Relaxed crystal structures

Pb2IrO4 (Pbam), relaxed in r2SCAN:
{"group": "Pbam", "cell": {"a": 8.778, "b": 8.277, "c": 6.371}, "sites": [["Ir", "4f", 0, 0.5, 0.2496], ["Pb", "4g", 0.1506, 0.1501, 0], ["Pb", "4h", 0.3353, 0.3687, 0.5], ["O", "8i", 0.1653, 0.3338, 0.2496], ["O", "4g", 0.092, 0.6153, 0], ["O", "4h", 0.1057, 0.6004, 0.5]]}

Ir2(SeO3)3 (P63/m), relaxed in r2SCAN:
{"group": "P6_3/m", "cell": {"a": 8.512, "c": 7.918}, "sites": [["Ir", "4f", "1/3", "2/3", 0.067], ["Se", "6h", 0.5345, 0.052, 0.25], ["O", "6h", 0.3239, 0.8392, 0.25], ["O", "12i", 0.4744, 0.1443, 0.0867]]}

CsIrO3 (P63/mmc), relaxed in r2SCAN:
{"group": "P6_3/mmc", "cell": {"a": 6.396, "c": 15.455}, "sites": [["Ir", "2a", 0, 0, 0], ["Ir", "4e", 0, 0, 0.1633], ["Cs", "2d", "1/3", "2/3", 0.75], ["Cs", "4f", "1/3", "2/3", 0.0832], ["O", "6h", 0.1308, 0.2616, 0.25], ["O", "12k", 0.8628, 0.7256, 0.0822]]}

RbIrO3 (P63/mmc), relaxed in r2SCAN:
{"group": "P6_3/mmc", "cell": {"a": 6.096, "c": 15.414}, "sites": [["Ir", "2a", 0, 0, 0], ["Ir", "4e", 0, 0, 0.1633], ["Rb", "2d", "1/3", "2/3", 0.75], ["Rb", "4f", "1/3", "2/3", 0.0812], ["O", "6h", 0.1374, 0.2748, 0.25], ["O", "12k", 0.856, 0.712, 0.0822]]}

RbIrO3 (P63/mmc), relaxed in r2SCAN:
{"group": "P6_3/mmc", "cell": {"a": 5.958, "c": 29.917}, "sites": [["Ir", "4f", "2/3", "1/3", 0.0317], ["Ir", "4f", "2/3", "1/3", 0.123], ["Ir", "4f", "2/3", "1/3", 0.2047], ["Rb", "2a", 0, 0, 0], ["Rb", "4f", "1/3", "2/3", 0.0883], ["Rb", "4e", 0, 0, 0.1687], ["Rb", "2c", "1/3", "2/3", 0.25], ["O", "6g", 0.5, 0, 0], ["O", "12k", 0.804, 0.608, 0.0771], ["O", "12k", 0.5158, 0.0316, 0.1641], ["O", "6h", 0.8058, 0.6116, 0.25]]}

Cs8LaIr7O24 (R-3m), relaxed in r2SCAN:
{"group": "R-3m", "cell": {"a": 6.359, "c": 60.606}, "sites": [["La", "3a", 0, 0, 0], ["Ir", "6c", 0, 0, 0.3704], ["Ir", "6c", 0, 0, 0.416], ["Ir", "6c", 0, 0, 0.4569], ["Ir", "3b", 0, 0, 0.5], ["Cs", "6c", 0, 0, 0.3073], ["Cs", "6c", 0, 0, 0.0657], ["Cs", "6c", 0, 0, 0.2285], ["Cs", "6c", 0, 0, 0.1465], ["O", "18h", 0.1867, 0.3734, 0.0212], ["O", "18h", 0.4627, 0.9254, 0.0606], ["O", "18h", 0.1934, 0.3868, 0.1031], ["O", "18h", 0.468, 0.936, 0.1451]]}

Cs10LaIr9O30 (R-3m), relaxed in r2SCAN:
{"group": "R-3m", "cell": {"a": 6.371, "c": 75.989}, "sites": [["La", "3a", 0, 0, 0], ["Ir", "6c", 0, 0, 0.3626], ["Ir", "6c", 0, 0, 0.399], ["Ir", "6c", 0, 0, 0.4313], ["Ir", "6c", 0, 0, 0.4667], ["Ir", "3b", 0, 0, 0.5], ["Cs", "6c", 0, 0, 0.3125], ["Cs", "6c", 0, 0, 0.0522], ["Cs", "6c", 0, 0, 0.2496], ["Cs", "6c", 0, 0, 0.1172], ["Cs", "6c", 0, 0, 0.1832], ["O", "18h", 0.1874, 0.3748, 0.0166], ["O", "18h", 0.4624, 0.9248, 0.048], ["O", "18h", 0.193, 0.386, 0.0819], ["O", "18h", 0.4645, 0.929, 0.1156], ["O", "18h", 0.1957, 0.3914, 0.1499]]}

Rb10LaIr9O30 (R-3m), relaxed in r2SCAN:
{"group": "R-3m", "cell": {"a": 6.132, "c": 76.273}, "sites": [["La", "3a", 0, 0, 0], ["Ir", "6c", 0, 0, 0.3638], ["Ir", "6c", 0, 0, 0.3997], ["Ir", "6c", 0, 0, 0.4318], ["Ir", "6c", 0, 0, 0.4669], ["Ir", "3b", 0, 0, 0.5], ["Rb", "6c", 0, 0, 0.3115], ["Rb", "6c", 0, 0, 0.0529], ["Rb", "6c", 0, 0, 0.2479], ["Rb", "6c", 0, 0, 0.1183], ["Rb", "6c", 0, 0, 0.1822], ["O", "18h", 0.1837, 0.3674, 0.0176], ["O", "18h", 0.4682, 0.9364, 0.0489], ["O", "18h", 0.1874, 0.3748, 0.0825], ["O", "18h", 0.47, 0.94, 0.116], ["O", "18h", 0.1899, 0.3798, 0.15]]}

Cs7LaIr6O21 (P63/mmc), relaxed in PBEsol:
{"group": "P6_3/mmc", "cell": {"a": 6.3, "c": 35.174}, "sites": [["La", "2a", 0, 0, 0], ["Ir", "4f", "1/3", "2/3", 0.0632], ["Ir", "4f", "1/3", "2/3", 0.1415], ["Ir", "4f", "1/3", "2/3", 0.2115], ["Cs", "4f", "2/3", "1/3", 0.0438], ["Cs", "4e", 0, 0, 0.1117], ["Cs", "4f", "2/3", "1/3", 0.1789], ["Cs", "2b", 0, 0, 0.25], ["O", "12k", 0.1868, 0.3736, 0.0352], ["O", "12k", 0.4633, 0.9266, 0.1036], ["O", "12k", 0.1915, 0.383, 0.1768], ["O", "6h", 0.4646, 0.9292, 0.25]]}

K3LaIrO6 (R-3c), relaxed in PBEsol:
{"group": "R-3c", "cell": {"a": 10.329, "c": 11.94}, "sites": [["La", "6a", 0, 0, 0.25], ["Ir", "6b", 0, 0, 0], ["K", "18e", 0.3659, 0, 0.25], ["O", "36f", 0.1587, 0.0178, 0.0992]]}

Rb3LaIrO6 (R-3c), relaxed in PBEsol:
{"group": "R-3c", "cell": {"a": 10.78, "c": 11.977}, "sites": [["La", "6a", 0, 0, 0.25], ["Ir", "6b", 0, 0, 0], ["Rb", "18e", 0.3638, 0, 0.25], ["O", "36f", 0.1507, 0.0142, 0.0993]]}

K3LaIrO6 (R-3c), relaxed in r2SCAN:
{"group": "R-3c", "cell": {"a": 10.357, "c": 12.034}, "sites": [["La", "6a", 0, 0, 0.25], ["Ir", "6b", 0, 0, 0], ["K", "18e", 0.3656, 0, 0.25], ["O", "36f", 0.1584, 0.0177, 0.0984]]}

K3LaIrO6 (R-3c), relaxed in r2SCANh:
{"group": "R-3c", "cell": {"a": 10.348, "c": 12.021}, "sites": [["La", "6a", 0, 0, 0.25], ["Ir", "6b", 0, 0, 0], ["K", "18e", 0.3657, 0, 0.25], ["O", "36f", 0.1577, 0.0179, 0.098]]}

Rb3LaIrO6 (R-3c), relaxed in r2SCAN:
{"group": "R-3c", "cell": {"a": 10.852, "c": 12.07}, "sites": [["La", "6a", 0, 0, 0.25], ["Ir", "6b", 0, 0, 0], ["Rb", "18e", 0.3629, 0, 0.25], ["O", "36f", 0.1497, 0.0139, 0.0986]]}

Cs3LaIrO6 (R-3c), relaxed in PBEsol:
{"group": "R-3c", "cell": {"a": 11.298, "c": 12.022}, "sites": [["La", "6a", 0, 0, 0.25], ["Ir", "6b", 0, 0, 0], ["Cs", "18e", 0.3621, 0, 0.25], ["O", "36f", 0.1426, 0.0111, 0.0993]]}

Rb3LaIrO6 (C2), relaxed in r2SCAN:
{"group": "C2", "cell": {"a": 6.033, "b": 10.505, "c": 6.55, "beta": 107.16}, "sites": [["Ir", "2a", 0, 0.3333, 0], ["La", "2a", 0, 0.6685, 0], ["Rb", "2b", 0, 0.4955, 0.5], ["Rb", "2b", 0, 0.1517, 0.5], ["Rb", "2b", 0, 0.8481, 0.5], ["O", "4c", 0.1757, 0.4718, 0.1746], ["O", "4c", 0.7977, 0.3192, 0.1867], ["O", "4c", 0.2127, 0.2086, 0.1825]]}

Rb3LaIrO6 (P63/mmc), relaxed in r2SCAN:
{"group": "P6_3/mmc", "cell": {"a": 6.434, "c": 12.081}, "sites": [["Ir", "2a", 0, 0, 0], ["La", "2b", 0, 0, 0.25], ["Rb", "2c", "1/3", "2/3", 0.25], ["Rb", "4f", "1/3", "2/3", 0.5527], ["O", "12k", 0.139, 0.278, 0.0987]]}
